Relaxed crystal structures

AcBr2F (P63/mmc), relaxed in r2SCAN+rVV10:
{"group": "P6_3/mmc", "cell": {"a": 4.361, "c": 13.998}, "sites": [["Ac", "2c", "1/3", "2/3", 0.25], ["F", "2b", 0, 0, 0.25], ["Br", "4f", "1/3", "2/3", 0.608]]}

LaAcBr4F2 (P-6m2), relaxed in r2SCAN+rVV10:
{"group": "P-6m2", "cell": {"a": 4.283, "c": 13.975}, "sites": [["Ac", "1a", 0, 0, 0], ["La", "1b", 0, 0, 0.5], ["F", "1c", "1/3", "2/3", 0], ["F", "1f", "2/3", "1/3", 0.5], ["Br", "2i", "2/3", "1/3", 0.1449], ["Br", "2h", "1/3", "2/3", 0.362]]}

Ac2Br3ClF2 (P3m1), relaxed in r2SCAN+rVV10:
{"group": "P3m1", "cell": {"a": 4.348, "c": 13.658}, "sites": [["Ac", "1a", 0, 0, 0], ["Ac", "1a", 0, 0, 0.514], ["F", "1b", "1/3", "2/3", -0.0004], ["F", "1c", "2/3", "1/3", 0.5146], ["Br", "1c", "2/3", "1/3", 0.1457], ["Br", "1c", "2/3", "1/3", 0.8535], ["Br", "1b", "1/3", "2/3", 0.3667], ["Cl", "1b", "1/3", "2/3", 0.6429]]}

AcBrF2 (R-3m), relaxed in r2SCAN+rVV10:
{"group": "R-3m", "cell": {"a": 4.313, "c": 32.328}, "sites": [["Ac", "6c", 0, 0, 0.3899], ["Br", "6c", 0, 0, 0.2136], ["F", "6c", 0, 0, 0.0499], ["F", "6c", 0, 0, 0.3128]]}

AcIF2 (R-3m), relaxed in PBEsol:
{"group": "R-3m", "cell": {"a": 4.32, "c": 35.442}, "sites": [["Ac", "6c", 0, 0, 0.3845], ["I", "6c", 0, 0, 0.217], ["F", "6c", 0, 0, 0.0459], ["F", "6c", 0, 0, 0.314]]}

LaAcCl4F2 (P-6m2), relaxed in r2SCAN+rVV10:
{"group": "P-6m2", "cell": {"a": 4.242, "c": 12.725}, "sites": [["Ac", "1a", 0, 0, 0], ["La", "1b", 0, 0, 0.5], ["F", "1c", "1/3", "2/3", 0], ["F", "1f", "2/3", "1/3", 0.5], ["Cl", "2i", "2/3", "1/3", 0.1439], ["Cl", "2h", "1/3", "2/3", 0.363]]}
